Relaxed surfaces of Nb3SnC (Cmcm)

Miller indices refer to the conventional cell with roughly a = 3.4 Å, b = 11.1 Å, c = 8.7 Å. A slab's termination, or an adsorbate's site, needn't be the most stable one. Unless it was free, the lattice is the bulk crystal's, which may come from another functional.

A (130) slab (10 C, 30 Nb and 10 Sn atoms), relaxed in r2SCAN:
50
Lattice="7.5733 0 0 0 8.629 0 0 0 25.8885" pbc="T T F"
Sn 2.312 6.472 7.138
C 5.499 0.045 7.947
C 5.499 4.27 7.947
Nb 7.566 4.8 7.948
Nb 7.566 8.143 7.948
Sn 1.148 2.157 7.977
Nb 5.158 6.472 7.965
Nb 3.41 0.391 8.27
Nb 3.41 3.923 8.27
Nb 5.898 2.157 8.45
Nb 2.777 6.472 10.032
Sn 7.534 6.472 10.105
Nb 5.303 4.681 10.23
Nb 5.303 8.262 10.23
C 3.152 4.33 10.386
C 3.152 8.614 10.386
Nb 1.031 0.441 10.642
Nb 3.478 2.157 10.586
Nb 1.031 3.874 10.642
Sn 6.391 2.157 11.158
Nb 3.177 4.686 12.519
Sn 5.505 6.472 12.497
Nb 3.177 8.258 12.519
Nb 0.838 6.472 12.753
C 1.099 0 12.944
C 1.099 4.314 12.944
Nb 1.359 2.157 13.135
Nb 6.594 0.371 13.37
Sn 4.266 2.157 13.391
Nb 6.594 3.943 13.37
Sn 3.38 6.472 14.731
Nb 1.167 4.755 15.246
Nb 1.167 8.188 15.246
Nb 6.293 6.472 15.303
C 6.619 0.015 15.502
C 6.619 4.299 15.502
Nb 4.468 0.367 15.658
Nb 4.468 3.947 15.658
Sn 2.237 2.157 15.784
Nb 6.994 2.157 15.857
Nb 3.873 6.472 17.438
Nb 6.361 4.706 17.618
Nb 6.361 8.238 17.618
Nb 2.205 0.486 17.94
Nb 4.613 2.157 17.923
Nb 2.205 3.828 17.94
C 4.272 4.359 17.942
Sn 1.05 6.472 17.911
C 4.272 8.584 17.942
Sn 7.459 2.157 18.751

A (010) slab (6 C, 18 Nb and 6 Sn atoms), relaxed in r2SCAN:
30
Lattice="3.301 0 0 0 8.629 0 0 0 32.1724" pbc="T T F"
Sn 0 6.472 7.427
Nb 1.65 4.635 8.992
Nb 1.65 8.308 8.992
Nb 0 2.157 9.994
C 0 0.008 10.336
C 0 4.307 10.336
Nb 0 6.472 10.632
Nb 1.65 0.385 11.709
Nb 1.65 3.929 11.709
Sn 1.65 6.472 13.09
Sn 0 2.157 13.302
Nb 0 4.717 14.704
Nb 0 8.226 14.704
Nb 1.65 2.157 15.692
C 1.65 0 16.086
C 1.65 4.314 16.086
Nb 1.65 6.472 16.481
Nb 0 0.403 17.468
Nb 0 3.912 17.468
Sn 0 6.472 18.871
Sn 1.65 2.157 19.082
Nb 1.65 4.7 20.464
Nb 1.65 8.244 20.464
Nb 0 2.157 21.54
C 0 4.322 21.836
C 0 8.621 21.836
Nb 0 6.472 22.178
Nb 1.65 0.321 23.18
Nb 1.65 3.994 23.18
Sn 0 2.157 24.745

A (011) slab (6 C, 18 Nb and 6 Sn atoms), relaxed in r2SCAN with the first 10 atoms held:
30
Lattice="3.301 0 0 0 14.3462 0 0 0 24.6663" pbc="T T F"
Nb 1.65 3.582 10.837
Nb 0 1.105 11.183
Nb 1.65 7.808 11.807
C 1.65 1.983 12.333
Sn 0 5.489 12.273
C 0 9.156 12.333
Sn 0 12.823 12.394
Nb 1.65 10.504 12.859
Nb 0 2.861 13.483
Nb 1.65 0.384 13.83
Nb 0 13.015 7.37
Nb 1.65 10.926 7.747
Sn 1.65 0.766 8.658
Nb 0 3.157 8.65
C 1.65 4.597 8.769
Sn 1.65 8.205 8.762
C 0 11.673 8.95
Nb 0 5.837 9.448
Nb 1.65 12.599 10.076
Nb 0 10.08 10.366
Nb 0 8.232 14.3
Nb 1.65 5.713 14.59
Nb 0 12.475 15.218
C 0 6.639 15.716
Sn 1.65 10.107 15.904
C 1.65 13.715 15.897
Nb 0 0.809 16.016
Sn 1.65 3.2 16.008
Nb 1.65 7.386 16.919
Nb 0 5.297 17.296
